Relaxed point defects in Co2SnGe (P21/c)

Each is one defect in a periodic cell, named by the atoms that it adds and removes. Nearby atoms may have rearranged, and its site needn't be the most stable one. Unless it was free, the lattice is the bulk crystal's, which may come from another functional.

One interstitial H atom (Co8Ge4HSn4, net moment 1 μB), relaxed in r2SCAN with the lattice free:
17
Lattice="0.0028 -0.0031 -5.5953 -0.0106 -6.252 -11.1935 -6.778 -0.0248 -11.2022" pbc="T T T"
Co -6.154 -5.052 -22.338
Sn -4.17 -5.66 -20.703
Co -6.142 -4.384 -19.54
Sn -4.242 -3.693 -17.878
Co -2.23 -4.918 -16.713
Ge -5.99 -2.805 -15.651
Ge -0.872 -5.877 -15.02
Co -4.493 -1.837 -13.995
Co -2.273 -4.347 -13.907
Ge -5.994 -0.346 -12.969
Ge -0.779 -3.433 -12.244
Co -4.606 -1.268 -11.198
H -5.96 -0.442 -10.694
Sn -2.568 -2.476 -10.052
Co -0.688 -1.864 -8.383
Sn -2.578 -0.57 -7.12
Co -0.585 -1.199 -5.577
